Relaxed surfaces of Mn8Sn5 (Pnma)

Miller indices refer to the conventional cell with roughly a = 7.5 Å, b = 5.5 Å, c = 21.5 Å. A slab's termination, or an adsorbate's site, needn't be the most stable one. Unless it was free, the lattice is the bulk crystal's, which may come from another functional.

A (001) slab (32 Mn and 20 Sn atoms, net moment 1.7 μB), relaxed in RPBE with the first 26 atoms held:
52
Lattice="5.5036 0 0 0 7.6093 0 0 0 34.9335" pbc="T T F"
Sn 1.376 2.301 6.003
Sn 4.128 4.862 6.088
Mn 1.376 4.977 6.262
Mn 0.053 7.304 6.604
Mn 2.699 7.304 6.604
Sn 4.128 1.391 8.293
Mn 2.753 3.757 8.432
Mn 5.502 3.757 8.432
Mn 1.376 1.202 8.498
Mn 4.128 6.222 8.644
Sn 1.376 6.09 8.956
Mn 0.016 0.184 10.713
Mn 2.735 0.184 10.713
Mn 4.128 2.61 10.801
Sn 1.376 2.807 10.775
Sn 4.128 5.325 11.22
Sn 1.376 6.07 12.667
Sn 4.128 1.009 13.045
Mn 1.376 1.144 12.981
Mn 0.02 3.596 13.056
Mn 2.732 3.596 13.056
Sn 4.128 4.814 15.115
Mn 0.02 7.4 15.104
Mn 2.732 7.4 15.104
Mn 1.376 4.949 15.179
Sn 1.376 2.265 15.493
Sn 4.128 1.52 16.935
Mn 0.014 3.986 17.445
Mn 2.738 3.986 17.445
Mn 4.128 6.419 17.353
Sn 1.376 6.612 17.385
Sn 1.376 2.379 19.334
Mn 4.128 2.5 19.478
Mn 0 7.602 19.615
Mn 2.752 7.602 19.615
Mn 1.376 5.087 19.726
Sn 4.128 5.211 19.848
Mn 2.76 3.607 21.744
Mn 5.496 3.607 21.744
Sn 4.128 0.991 21.84
Mn 1.376 1.193 21.851
Sn 1.376 6.099 22.262
Sn 4.128 5.38 23.594
Mn 4.128 2.694 24.014
Mn 2.76 0.197 24.15
Mn 5.496 0.197 24.15
Sn 1.376 2.725 24.119
Mn 2.811 4.147 25.992
Mn 5.444 4.147 25.992
Mn 4.128 6.496 26.172
Sn 1.376 6.559 26.306
Sn 4.128 1.559 26.507

A (001) slab (32 Mn and 20 Sn atoms, net moment 1.8 μB), relaxed in RPBE with the first 26 atoms held:
52
Lattice="5.5036 0 0 0 7.6093 0 0 0 34.9335" pbc="T T F"
Sn 4.128 1.565 5.921
Sn 1.376 6.565 6.126
Mn 4.128 6.502 6.25
Mn 2.811 4.151 6.439
Mn 5.444 4.151 6.439
Mn 2.76 0.202 8.285
Mn 5.496 0.202 8.285
Sn 1.376 2.727 8.311
Mn 4.128 2.69 8.418
Sn 4.128 5.384 8.826
Sn 1.376 6.089 10.163
Sn 4.128 0.998 10.608
Mn 1.376 1.194 10.582
Mn 2.768 3.621 10.67
Mn 5.487 3.621 10.67
Sn 4.128 5.219 12.57
Mn 1.376 5.097 12.704
Mn 0 0 12.828
Mn 2.752 0 12.828
Mn 4.128 2.513 12.952
Sn 1.376 2.39 13.087
Mn 0.016 3.988 14.987
Mn 2.735 3.988 14.987
Sn 1.376 6.611 15.049
Mn 4.128 6.415 15.074
Sn 4.128 1.52 15.493
Sn 1.376 2.267 16.941
Mn 1.376 4.947 17.248
Sn 4.128 4.811 17.321
Mn 0.018 7.406 17.325
Mn 2.734 7.406 17.325
Sn 4.128 1.019 19.389
Mn 0.024 3.593 19.385
Mn 2.727 3.593 19.385
Mn 1.376 1.156 19.457
Sn 1.376 6.077 19.743
Sn 4.128 5.334 21.177
Mn 4.128 2.625 21.644
Mn 0.026 0.173 21.692
Mn 2.726 0.173 21.692
Sn 1.376 2.821 21.693
Sn 1.376 6.079 23.463
Mn 4.128 6.204 23.771
Mn 1.376 1.185 23.934
Mn 2.753 3.75 24.025
Mn 5.502 3.75 24.025
Sn 4.128 1.377 24.125
Mn 0.053 7.293 25.817
Mn 2.698 7.293 25.817
Mn 1.376 4.97 26.172
Sn 4.128 4.861 26.349
Sn 1.376 2.289 26.429

A (001) slab with H added as an adsorbate (1 H, 64 Mn and 40 Sn atoms, net moment 3.4 μB), relaxed in RPBE with the first 52 atoms held:
105
Lattice="5.5036 7.6093 0 -5.5036 7.6093 0 0 0 34.9335" pbc="T T F"
Sn 1.376 2.301 6.003
Sn 1.376 9.91 6.003
Sn -1.376 4.862 6.088
Sn -1.376 12.471 6.088
Mn 1.376 4.977 6.262
Mn 1.376 12.587 6.262
Mn -2.805 7.304 6.604
Mn 0.053 7.304 6.604
Mn 2.699 7.304 6.604
Mn 0.053 14.913 6.604
Sn -1.376 9 8.293
Sn 4.128 9 8.293
Mn -0.001 3.757 8.432
Mn -2.75 11.366 8.432
Mn -0.001 11.366 8.432
Mn 2.753 11.366 8.432
Mn -4.128 8.811 8.498
Mn 1.376 8.811 8.498
Mn -1.376 6.222 8.644
Mn 4.128 6.222 8.644
Sn -4.128 6.09 8.956
Sn 1.376 6.09 8.956
Mn 0.016 0.184 10.713
Mn -2.768 7.793 10.713
Mn 0.016 7.793 10.713
Mn 2.735 7.793 10.713
Mn -1.376 2.61 10.801
Sn 1.376 2.807 10.775
Mn -1.376 10.22 10.801
Sn 1.376 10.416 10.775
Sn -1.376 5.325 11.22
Sn -1.376 12.934 11.22
Sn -4.128 6.07 12.667
Sn 1.376 6.07 12.667
Sn -1.376 8.619 13.045
Sn 4.128 8.619 13.045
Mn -4.128 8.754 12.981
Mn 1.376 8.754 12.981
Mn 0.02 3.596 13.056
Mn -2.771 11.205 13.056
Mn 0.02 11.205 13.056
Mn 2.732 11.205 13.056
Sn -1.376 4.814 15.115
Mn -2.771 7.4 15.104
Mn 0.02 7.4 15.104
Mn 2.732 7.4 15.104
Sn -1.376 12.423 15.115
Mn 0.02 15.01 15.104
Mn 1.376 4.949 15.179
Mn 1.376 12.558 15.179
Sn 1.376 2.265 15.493
Sn 1.376 9.874 15.493
Sn -1.376 9.127 16.939
Sn 4.128 9.127 16.936
Mn -2.766 3.986 17.447
Mn 0.014 3.986 17.447
Mn 2.738 3.986 17.447
Mn -1.376 6.418 17.355
Mn 4.127 6.416 17.354
Sn -4.127 6.612 17.386
Sn 1.374 6.612 17.386
Mn 0.014 11.595 17.447
Sn 1.375 2.38 19.339
Sn 1.375 9.989 19.339
Mn -1.376 2.505 19.476
Mn -1.377 10.109 19.483
Mn -2.757 7.603 19.62
Mn 0.002 7.603 19.621
Mn 2.752 7.602 19.604
Mn -0.004 15.211 19.604
Mn 1.372 5.09 19.731
Mn 1.373 12.7 19.731
Sn -1.379 5.214 19.85
Sn -1.379 12.818 19.853
Mn -0.017 3.603 21.737
Mn 2.761 11.213 21.737
Sn -1.379 8.6 21.845
Sn 4.125 8.582 21.822
Mn -2.752 11.213 21.759
Mn -0.007 11.212 21.759
Mn -4.132 8.802 21.857
Mn 1.374 8.802 21.857
Sn -4.122 6.094 22.269
Sn 1.36 6.094 22.269
Sn -1.381 5.354 23.634
Sn -1.381 12.971 23.6
Mn -1.38 2.662 23.975
Mn -1.38 10.29 24.029
Mn -0.015 0.187 24.125
Sn 1.354 2.734 24.134
Mn 2.755 7.796 24.124
Sn 1.39 10.343 24.134
Mn -2.746 7.806 24.155
Mn -0.017 7.806 24.156
Mn -2.677 4.099 26.039
Mn -0.086 4.099 26.039
Mn 2.799 4.115 26.021
Mn -0.058 11.724 26.021
Sn -4.134 6.525 26.243
Mn -1.382 6.531 26.198
Sn 1.37 6.525 26.243
Mn 4.122 6.457 26.158
Sn 4.12 9.122 26.456
Sn -1.383 9.174 26.531
H -1.382 4.92 27.052

A (001) slab with H added as an adsorbate (1 H, 64 Mn and 40 Sn atoms, net moment 4.7 μB), relaxed in RPBE with the first 52 atoms held:
105
Lattice="5.5036 7.6093 0 -5.5036 7.6093 0 0 0 34.9335" pbc="T T F"
Sn -1.376 9.174 5.921
Sn 4.128 9.174 5.921
Sn -4.128 6.565 6.126
Sn 1.376 6.565 6.126
Mn -1.376 6.502 6.25
Mn 4.128 6.502 6.25
Mn -2.692 4.151 6.439
Mn -0.06 4.151 6.439
Mn 2.811 4.151 6.439
Mn -0.06 11.761 6.439
Mn -0.008 0.202 8.285
Sn 1.376 2.727 8.311
Mn -2.744 7.812 8.285
Mn -0.008 7.812 8.285
Mn 2.76 7.812 8.285
Sn 1.376 10.337 8.311
Mn -1.376 2.69 8.418
Mn -1.376 10.299 8.418
Sn -1.376 5.384 8.826
Sn -1.376 12.993 8.826
Sn -4.128 6.089 10.163
Sn 1.376 6.089 10.163
Sn -1.376 8.607 10.608
Sn 4.128 8.607 10.608
Mn -4.128 8.804 10.582
Mn 1.376 8.804 10.582
Mn -0.016 3.621 10.67
Mn -2.735 11.23 10.67
Mn -0.016 11.23 10.67
Mn 2.768 11.23 10.67
Sn -1.376 5.219 12.57
Sn -1.376 12.829 12.57
Mn 1.376 5.097 12.704
Mn 1.376 12.706 12.704
Mn 0 0 12.828
Mn -2.752 7.609 12.828
Mn 0 7.609 12.828
Mn 2.752 7.609 12.828
Mn -1.376 2.513 12.952
Mn -1.376 10.122 12.952
Sn 1.376 2.39 13.087
Sn 1.376 9.999 13.087
Mn -2.768 3.988 14.987
Mn 0.016 3.988 14.987
Mn 2.735 3.988 14.987
Sn -4.128 6.611 15.049
Sn 1.376 6.611 15.049
Mn 0.016 11.598 14.987
Mn -1.376 6.415 15.074
Mn 4.128 6.415 15.074
Sn -1.376 9.13 15.493
Sn 4.128 9.13 15.493
Sn 1.376 2.266 16.94
Sn 1.376 9.876 16.942
Mn 1.376 4.946 17.249
Mn 1.376 12.556 17.249
Sn -1.378 4.81 17.32
Mn -2.769 7.406 17.328
Mn 0.018 7.406 17.327
Mn 2.734 7.406 17.327
Sn -1.374 12.42 17.32
Mn 0.018 15.015 17.327
Mn 0.023 3.594 19.378
Sn -1.376 8.632 19.391
Sn 4.128 8.632 19.391
Mn -2.774 11.203 19.378
Mn 0.024 11.203 19.393
Mn 2.728 11.203 19.393
Mn -4.127 8.757 19.452
Mn 1.376 8.769 19.457
Sn -4.127 6.074 19.745
Sn 1.376 6.08 19.744
Sn -1.368 5.33 21.184
Sn -1.382 12.94 21.184
Mn 0.028 0.175 21.69
Mn -1.373 2.611 21.666
Sn 1.376 2.834 21.666
Mn -2.779 7.785 21.691
Mn 0.021 7.795 21.693
Mn 2.731 7.795 21.693
Mn -1.378 10.221 21.666
Sn 1.376 10.43 21.702
Sn -4.127 6.067 23.449
Sn 1.376 6.105 23.459
Mn -1.386 6.242 23.764
Mn 4.138 6.242 23.764
Mn -4.127 8.796 23.867
Mn -0.018 3.78 23.967
Mn 1.377 8.807 23.958
Mn -2.733 11.39 23.968
Mn 0.012 11.358 24.027
Mn 2.741 11.357 24.027
Sn -1.39 9.004 24.185
Sn 4.143 9.004 24.185
Mn -2.843 7.26 25.805
Mn 0.042 7.288 25.837
Mn 2.711 7.288 25.836
Mn 0.093 14.87 25.804
Mn 1.377 4.988 26.137
Mn 1.376 12.522 26.182
Sn 1.375 2.306 26.347
Sn -1.372 4.85 26.305
Sn -1.378 12.46 26.305
Sn 1.376 9.865 26.475
H -4.128 6.68 26.915

A (001) slab with H added as an adsorbate (1 H, 64 Mn and 40 Sn atoms, net moment 2.8 μB), relaxed in RPBE with the first 52 atoms held:
105
Lattice="5.5036 7.6093 0 -5.5036 7.6093 0 0 0 34.9335" pbc="T T F"
Sn 1.376 2.301 6.003
Sn 1.376 9.91 6.003
Sn -1.376 4.862 6.088
Sn -1.376 12.471 6.088
Mn 1.376 4.977 6.262
Mn 1.376 12.587 6.262
Mn -2.805 7.304 6.604
Mn 0.053 7.304 6.604
Mn 2.699 7.304 6.604
Mn 0.053 14.913 6.604
Sn -1.376 9 8.293
Sn 4.128 9 8.293
Mn -0.001 3.757 8.432
Mn -2.75 11.366 8.432
Mn -0.001 11.366 8.432
Mn 2.753 11.366 8.432
Mn -4.128 8.811 8.498
Mn 1.376 8.811 8.498
Mn -1.376 6.222 8.644
Mn 4.128 6.222 8.644
Sn -4.128 6.09 8.956
Sn 1.376 6.09 8.956
Mn 0.016 0.184 10.713
Mn -2.768 7.793 10.713
Mn 0.016 7.793 10.713
Mn 2.735 7.793 10.713
Mn -1.376 2.61 10.801
Sn 1.376 2.807 10.775
Mn -1.376 10.22 10.801
Sn 1.376 10.416 10.775
Sn -1.376 5.325 11.22
Sn -1.376 12.934 11.22
Sn -4.128 6.07 12.667
Sn 1.376 6.07 12.667
Sn -1.376 8.619 13.045
Sn 4.128 8.619 13.045
Mn -4.128 8.754 12.981
Mn 1.376 8.754 12.981
Mn 0.02 3.596 13.056
Mn -2.771 11.205 13.056
Mn 0.02 11.205 13.056
Mn 2.732 11.205 13.056
Sn -1.376 4.814 15.115
Mn -2.771 7.4 15.104
Mn 0.02 7.4 15.104
Mn 2.732 7.4 15.104
Sn -1.376 12.423 15.115
Mn 0.02 15.01 15.104
Mn 1.376 4.949 15.179
Mn 1.376 12.558 15.179
Sn 1.376 2.265 15.493
Sn 1.376 9.874 15.493
Sn -1.376 9.126 16.939
Sn 4.128 9.126 16.939
Mn -2.765 3.985 17.446
Mn 0.015 3.985 17.445
Mn 2.737 3.985 17.445
Mn -1.375 6.416 17.356
Mn 4.127 6.416 17.356
Sn -4.128 6.609 17.387
Sn 1.376 6.613 17.387
Mn 0.013 11.594 17.446
Sn 1.376 2.38 19.333
Sn 1.376 9.993 19.337
Mn -1.377 2.501 19.482
Mn -1.375 10.11 19.482
Mn -2.749 7.604 19.612
Mn 0.003 7.602 19.619
Mn 2.748 7.602 19.619
Mn 5.501 7.604 19.612
Mn 1.376 5.089 19.727
Mn 1.376 12.702 19.739
Sn -1.379 5.212 19.854
Sn -1.373 12.821 19.854
Mn -0.006 3.609 21.737
Mn -2.746 11.218 21.737
Sn -1.38 8.602 21.844
Sn 4.131 8.602 21.844
Mn -4.128 8.778 21.834
Mn -0.01 11.218 21.76
Mn 2.762 11.218 21.76
Mn 1.376 8.815 21.852
Sn -4.128 6.087 22.288
Sn 1.376 6.109 22.257
Sn -1.342 5.374 23.625
Sn -1.41 12.983 23.625
Mn -1.373 2.691 24.023
Mn -1.379 10.301 24.023
Sn 1.376 2.713 24.083
Mn -0.007 7.818 24.141
Mn 2.759 7.818 24.141
Sn 1.376 10.341 24.136
Mn -0.007 0.185 24.158
Mn -2.745 7.794 24.158
Mn -2.659 4.147 26.001
Mn 0.016 4.131 26.031
Mn 2.736 4.131 26.031
Mn -0.093 11.757 26.001
Mn -1.369 6.492 26.201
Mn 4.121 6.492 26.201
Sn -4.128 6.549 26.312
Sn 1.376 6.63 26.309
Sn -1.393 9.168 26.511
Sn 4.145 9.168 26.511
H 1.375 3.643 27.001

A (001) slab with Cl added as an adsorbate (1 Cl, 64 Mn and 40 Sn atoms, net moment 3 μB), relaxed in RPBE with the first 52 atoms held:
105
Lattice="5.5036 7.6093 0 -5.5036 7.6093 0 0 0 34.9335" pbc="T T F"
Sn 1.376 2.301 6.003
Sn 1.376 9.91 6.003
Sn -1.376 4.862 6.088
Sn -1.376 12.471 6.088
Mn 1.376 4.977 6.262
Mn 1.376 12.587 6.262
Mn -2.805 7.304 6.604
Mn 0.053 7.304 6.604
Mn 2.699 7.304 6.604
Mn 0.053 14.913 6.604
Sn -1.376 9 8.293
Sn 4.128 9 8.293
Mn -0.001 3.757 8.432
Mn -2.75 11.366 8.432
Mn -0.001 11.366 8.432
Mn 2.753 11.366 8.432
Mn -4.128 8.811 8.498
Mn 1.376 8.811 8.498
Mn -1.376 6.222 8.644
Mn 4.128 6.222 8.644
Sn -4.128 6.09 8.956
Sn 1.376 6.09 8.956
Mn 0.016 0.184 10.713
Mn -2.768 7.793 10.713
Mn 0.016 7.793 10.713
Mn 2.735 7.793 10.713
Mn -1.376 2.61 10.801
Sn 1.376 2.807 10.775
Mn -1.376 10.22 10.801
Sn 1.376 10.416 10.775
Sn -1.376 5.325 11.22
Sn -1.376 12.934 11.22
Sn -4.128 6.07 12.667
Sn 1.376 6.07 12.667
Sn -1.376 8.619 13.045
Sn 4.128 8.619 13.045
Mn -4.128 8.754 12.981
Mn 1.376 8.754 12.981
Mn 0.02 3.596 13.056
Mn -2.771 11.205 13.056
Mn 0.02 11.205 13.056
Mn 2.732 11.205 13.056
Sn -1.376 4.814 15.115
Mn -2.771 7.4 15.104
Mn 0.02 7.4 15.104
Mn 2.732 7.4 15.104
Sn -1.376 12.423 15.115
Mn 0.02 15.01 15.104
Mn 1.376 4.949 15.179
Mn 1.376 12.558 15.179
Sn 1.376 2.265 15.493
Sn 1.376 9.874 15.493
Sn -1.376 9.123 16.938
Sn 4.128 9.123 16.938
Mn -2.764 3.981 17.444
Mn 0.016 3.978 17.449
Mn 2.736 3.978 17.449
Mn -1.377 6.412 17.359
Mn 4.129 6.412 17.359
Sn -4.128 6.61 17.39
Sn 1.376 6.605 17.383
Mn 0.012 11.591 17.444
Sn 1.376 2.362 19.347
Sn 1.376 9.987 19.328
Mn -1.376 2.486 19.482
Mn -1.376 10.095 19.482
Mn -2.765 7.583 19.637
Mn -0.013 7.598 19.604
Mn 2.765 7.598 19.604
Mn 0.013 15.193 19.637
Mn 1.376 5.072 19.715
Mn 1.376 12.691 19.737
Sn -1.373 5.197 19.854
Sn -1.379 12.807 19.854
Mn -0.004 3.595 21.76
Sn -1.385 8.604 21.848
Sn 4.136 8.604 21.848
Mn 1.376 8.766 21.808
Mn -2.748 11.205 21.76
Mn -0.008 11.213 21.753
Mn 2.76 11.213 21.753
Mn -4.128 8.819 21.897
Sn 1.376 6.072 22.244
Sn -4.128 6.11 22.274
Sn -1.393 5.343 23.611
Sn -1.359 12.953 23.611
Mn -1.344 2.666 24.067
Mn 0.006 7.744 24.061
Mn 2.745 7.744 24.061
Mn -1.408 10.275 24.067
Sn 1.376 10.276 24.093
Mn -0.021 0.224 24.201
Sn 1.376 2.801 24.152
Mn -2.731 7.834 24.201
Mn -2.693 4.099 25.977
Mn -0.059 11.708 25.977
Sn 1.376 6.37 26.073
Mn -1.371 6.39 26.161
Mn 4.123 6.39 26.161
Sn -4.128 6.501 26.281
Mn -0.048 3.867 26.358
Mn -2.704 11.477 26.358
Sn -0.99 9.047 26.497
Sn 3.741 9.047 26.497
Cl 1.376 3.214 28.192

A (001) slab with Cl added as an adsorbate (1 Cl, 64 Mn and 40 Sn atoms, net moment 3.5 μB), relaxed in RPBE with the first 52 atoms held:
105
Lattice="5.5036 7.6093 0 -5.5036 7.6093 0 0 0 34.9335" pbc="T T F"
Sn -1.376 9.174 5.921
Sn 4.128 9.174 5.921
Sn -4.128 6.565 6.126
Sn 1.376 6.565 6.126
Mn -1.376 6.502 6.25
Mn 4.128 6.502 6.25
Mn -2.692 4.151 6.439
Mn -0.06 4.151 6.439
Mn 2.811 4.151 6.439
Mn -0.06 11.761 6.439
Mn -0.008 0.202 8.285
Sn 1.376 2.727 8.311
Mn -2.744 7.812 8.285
Mn -0.008 7.812 8.285
Mn 2.76 7.812 8.285
Sn 1.376 10.337 8.311
Mn -1.376 2.69 8.418
Mn -1.376 10.299 8.418
Sn -1.376 5.384 8.826
Sn -1.376 12.993 8.826
Sn -4.128 6.089 10.163
Sn 1.376 6.089 10.163
Sn -1.376 8.607 10.608
Sn 4.128 8.607 10.608
Mn -4.128 8.804 10.582
Mn 1.376 8.804 10.582
Mn -0.016 3.621 10.67
Mn -2.735 11.23 10.67
Mn -0.016 11.23 10.67
Mn 2.768 11.23 10.67
Sn -1.376 5.219 12.57
Sn -1.376 12.829 12.57
Mn 1.376 5.097 12.704
Mn 1.376 12.706 12.704
Mn 0 0 12.828
Mn -2.752 7.609 12.828
Mn 0 7.609 12.828
Mn 2.752 7.609 12.828
Mn -1.376 2.513 12.952
Mn -1.376 10.122 12.952
Sn 1.376 2.39 13.087
Sn 1.376 9.999 13.087
Mn -2.768 3.988 14.987
Mn 0.016 3.988 14.987
Mn 2.735 3.988 14.987
Sn -4.128 6.611 15.049
Sn 1.376 6.611 15.049
Mn 0.016 11.598 14.987
Mn -1.376 6.415 15.074
Mn 4.128 6.415 15.074
Sn -1.376 9.13 15.493
Sn 4.128 9.13 15.493
Sn 1.376 2.265 16.941
Sn 1.376 9.875 16.941
Mn 1.376 4.947 17.25
Mn 1.376 12.556 17.25
Sn -1.376 4.809 17.32
Mn -2.771 7.4 17.323
Mn 0.02 7.402 17.322
Mn 2.734 7.405 17.328
Sn -1.376 12.423 17.32
Mn 0.018 15.016 17.327
Mn 0.022 3.594 19.387
Sn -1.376 8.609 19.382
Sn 4.128 8.625 19.393
Mn -2.773 11.194 19.38
Mn 0.021 11.193 19.38
Mn 2.728 11.204 19.387
Mn -4.129 8.76 19.455
Mn 1.377 8.76 19.455
Sn -4.129 6.072 19.749
Sn 1.377 6.072 19.749
Sn -1.376 5.335 21.19
Sn -1.376 12.933 21.201
Mn -1.376 2.635 21.643
Mn -1.376 10.216 21.611
Mn 0.025 0.171 21.693
Sn 1.367 2.805 21.687
Mn -2.775 7.78 21.695
Mn 0.025 7.78 21.696
Mn 2.729 7.779 21.694
Sn 1.384 10.414 21.688
Sn -4.135 6.109 23.502
Sn 1.381 6.11 23.506
Mn -1.378 6.204 23.783
Mn 4.127 6.235 23.776
Mn -2.73 11.38 23.903
Mn -0.022 11.379 23.904
Mn -4.143 8.804 23.97
Mn 1.389 8.805 23.972
Mn 0.02 3.739 24.063
Sn -1.376 8.994 24.095
Sn 4.127 8.969 24.095
Mn 2.734 11.352 24.058
Mn -2.794 7.34 25.847
Mn 0.039 7.342 25.85
Mn 2.735 7.381 26.015
Mn 0.015 14.99 26.017
Mn 1.363 5.029 26.174
Sn -1.377 12.384 26.229
Mn 1.384 12.638 26.168
Sn 1.608 2.367 26.42
Sn -1.378 4.891 26.364
Sn 1.148 9.977 26.421
Cl 4.126 8.092 27.889

A (001) slab with Cl added as an adsorbate (1 Cl, 64 Mn and 40 Sn atoms, net moment 2.9 μB), relaxed in RPBE with the first 52 atoms held:
105
Lattice="5.5036 7.6093 0 -5.5036 7.6093 0 0 0 34.9335" pbc="T T F"
Sn 1.376 2.301 6.003
Sn 1.376 9.91 6.003
Sn -1.376 4.862 6.088
Sn -1.376 12.471 6.088
Mn 1.376 4.977 6.262
Mn 1.376 12.587 6.262
Mn -2.805 7.304 6.604
Mn 0.053 7.304 6.604
Mn 2.699 7.304 6.604
Mn 0.053 14.913 6.604
Sn -1.376 9 8.293
Sn 4.128 9 8.293
Mn -0.001 3.757 8.432
Mn -2.75 11.366 8.432
Mn -0.001 11.366 8.432
Mn 2.753 11.366 8.432
Mn -4.128 8.811 8.498
Mn 1.376 8.811 8.498
Mn -1.376 6.222 8.644
Mn 4.128 6.222 8.644
Sn -4.128 6.09 8.956
Sn 1.376 6.09 8.956
Mn 0.016 0.184 10.713
Mn -2.768 7.793 10.713
Mn 0.016 7.793 10.713
Mn 2.735 7.793 10.713
Mn -1.376 2.61 10.801
Sn 1.376 2.807 10.775
Mn -1.376 10.22 10.801
Sn 1.376 10.416 10.775
Sn -1.376 5.325 11.22
Sn -1.376 12.934 11.22
Sn -4.128 6.07 12.667
Sn 1.376 6.07 12.667
Sn -1.376 8.619 13.045
Sn 4.128 8.619 13.045
Mn -4.128 8.754 12.981
Mn 1.376 8.754 12.981
Mn 0.02 3.596 13.056
Mn -2.771 11.205 13.056
Mn 0.02 11.205 13.056
Mn 2.732 11.205 13.056
Sn -1.376 4.814 15.115
Mn -2.771 7.4 15.104
Mn 0.02 7.4 15.104
Mn 2.732 7.4 15.104
Sn -1.376 12.423 15.115
Mn 0.02 15.01 15.104
Mn 1.376 4.949 15.179
Mn 1.376 12.558 15.179
Sn 1.376 2.265 15.493
Sn 1.376 9.874 15.493
Sn -1.376 9.13 16.94
Sn 4.128 9.129 16.941
Mn -1.376 6.419 17.349
Mn -2.766 3.99 17.446
Mn 0.015 3.99 17.446
Mn 2.739 3.991 17.447
Mn 4.128 6.419 17.356
Sn -4.129 6.614 17.383
Sn 1.377 6.614 17.383
Mn 0.013 11.6 17.447
Sn 1.376 2.391 19.336
Sn 1.376 10.001 19.336
Mn -1.376 2.509 19.484
Mn -1.376 10.133 19.477
Mn -5.499 7.613 19.614
Mn -2.748 7.614 19.595
Mn -0.004 7.614 19.595
Mn 2.747 7.613 19.614
Mn 1.379 5.102 19.736
Mn 1.373 12.712 19.736
Sn -1.376 5.221 19.847
Sn -1.376 12.836 19.859
Mn -0.001 3.618 21.748
Mn 2.753 11.228 21.748
Sn -1.376 8.608 21.812
Sn 4.128 8.606 21.84
Mn -4.129 8.809 21.846
Mn 1.377 8.809 21.846
Mn -2.738 11.229 21.753
Mn -0.014 11.229 21.753
Sn -4.159 6.109 22.279
Sn 1.407 6.109 22.279
Sn -1.376 5.376 23.574
Sn -1.376 12.974 23.728
Mn -1.376 2.697 24.015
Mn -1.376 10.294 23.99
Sn 1.397 2.742 24.124
Mn -2.738 7.815 24.076
Mn -0.014 7.815 24.076
Sn 1.355 10.352 24.124
Mn -0.022 0.22 24.151
Mn 2.773 7.83 24.151
Mn -2.694 4.099 26.012
Mn -0.058 4.099 26.012
Mn 2.812 4.036 26.132
Mn -1.376 6.421 26.116
Sn -4.1 6.524 26.134
Sn 1.349 6.524 26.134
Mn -0.06 11.645 26.132
Mn 4.128 6.537 26.322
Sn -1.376 9.054 26.429
Sn 4.128 9.201 26.524
Cl -1.376 12.593 28.121

A (001) slab (64 Mn and 40 Sn atoms, net moment 3.5 μB), relaxed in RPBE with the first 52 atoms held:
104
Lattice="5.5036 7.6093 0 -5.5036 7.6093 0 0 0 34.9335" pbc="T T F"
Sn 1.376 2.301 6.003
Sn 1.376 9.91 6.003
Sn -1.376 4.862 6.088
Sn -1.376 12.471 6.088
Mn 1.376 4.977 6.262
Mn 1.376 12.587 6.262
Mn -2.805 7.304 6.604
Mn 0.053 7.304 6.604
Mn 2.699 7.304 6.604
Mn 0.053 14.913 6.604
Sn -1.376 9 8.293
Sn 4.128 9 8.293
Mn -0.001 3.757 8.432
Mn -2.75 11.366 8.432
Mn -0.001 11.366 8.432
Mn 2.753 11.366 8.432
Mn -4.128 8.811 8.498
Mn 1.376 8.811 8.498
Mn -1.376 6.222 8.644
Mn 4.128 6.222 8.644
Sn -4.128 6.09 8.956
Sn 1.376 6.09 8.956
Mn 0.016 0.184 10.713
Mn -2.768 7.793 10.713
Mn 0.016 7.793 10.713
Mn 2.735 7.793 10.713
Mn -1.376 2.61 10.801
Sn 1.376 2.807 10.775
Mn -1.376 10.22 10.801
Sn 1.376 10.416 10.775
Sn -1.376 5.325 11.22
Sn -1.376 12.934 11.22
Sn -4.128 6.07 12.667
Sn 1.376 6.07 12.667
Sn -1.376 8.619 13.045
Sn 4.128 8.619 13.045
Mn -4.128 8.754 12.981
Mn 1.376 8.754 12.981
Mn 0.02 3.596 13.056
Mn -2.771 11.205 13.056
Mn 0.02 11.205 13.056
Mn 2.732 11.205 13.056
Sn -1.376 4.814 15.115
Mn -2.771 7.4 15.104
Mn 0.02 7.4 15.104
Mn 2.732 7.4 15.104
Sn -1.376 12.423 15.115
Mn 0.02 15.01 15.104
Mn 1.376 4.949 15.179
Mn 1.376 12.558 15.179
Sn 1.376 2.265 15.493
Sn 1.376 9.874 15.493
Sn -1.375 9.127 16.939
Sn 4.127 9.127 16.939
Mn -2.766 3.988 17.445
Mn 0.014 3.986 17.445
Mn 2.738 3.986 17.445
Mn -1.376 6.417 17.354
Mn 4.128 6.417 17.354
Sn -4.128 6.615 17.387
Sn 1.376 6.612 17.387
Mn 0.014 11.597 17.445
Sn 1.376 2.382 19.337
Sn 1.376 9.993 19.339
Mn -1.376 2.506 19.481
Mn -1.376 10.115 19.481
Mn -5.498 7.604 19.622
Mn -2.758 7.604 19.622
Mn -0.004 7.609 19.613
Mn 2.756 7.609 19.613
Mn 1.376 5.092 19.729
Mn 1.376 12.7 19.727
Sn -1.375 5.216 19.851
Sn -1.377 12.825 19.851
Mn -0.007 3.613 21.749
Mn -2.745 11.222 21.749
Mn -0.008 11.224 21.749
Mn 2.759 11.224 21.749
Sn -1.376 8.606 21.843
Sn 4.128 8.606 21.843
Mn -4.128 8.811 21.853
Mn 1.376 8.808 21.853
Sn -4.128 6.107 22.262
Sn 1.376 6.105 22.265
Sn -1.377 5.386 23.602
Sn -1.374 12.995 23.602
Mn -1.376 2.699 24.015
Mn -1.376 10.309 24.015
Sn 1.376 2.731 24.125
Sn 1.376 10.338 24.126
Mn -0.007 0.203 24.152
Mn -2.744 7.813 24.152
Mn -0.008 7.811 24.154
Mn 2.76 7.811 24.154
Mn -2.693 4.156 25.996
Mn -0.06 4.158 25.994
Mn 2.812 4.158 25.994
Mn -0.059 11.765 25.996
Mn -1.376 6.505 26.179
Mn 4.128 6.505 26.179
Sn -4.128 6.569 26.309
Sn 1.376 6.572 26.314
Sn -1.375 9.179 26.511
Sn 4.127 9.179 26.511
